Relaxed crystal structures

SrV8O18 (P2/c), relaxed in r2SCAN+U:
{"group": "P2/n", "cell": {"a": 8.394, "b": 9.516, "c": 8.459, "beta": 90.2}, "sites": [["Sr", "2e", 0.25, 0.4288, 0.25], ["V", "4g", 0.6581, 0.3, 0.0405], ["V", "4g", 0.0363, 0.2942, 0.8429], ["V", "4g", 0.3445, 0.1773, 0.9664], ["V", "4g", 0.9593, 0.1623, 0.155], ["O", "2f", 0.75, 0.2314, 0.25], ["O", "2f", 0.25, 0.2321, 0.75], ["O", "4g", 0.6696, 0.4675, 0.0155], ["O", "4g", 0.0116, 0.4616, 0.8307], ["O", "4g", 0.3385, 0.0127, 0.9771], ["O", "4g", 0.97, -0.0039, 0.1643], ["O", "4g", 0.1502, 0.242, 0.0417], ["O", "4g", 0.4531, 0.2412, 0.1456], ["O", "4g", 0.858, 0.233, 0.967], ["O", "4g", 0.5297, 0.2335, 0.8645]]}
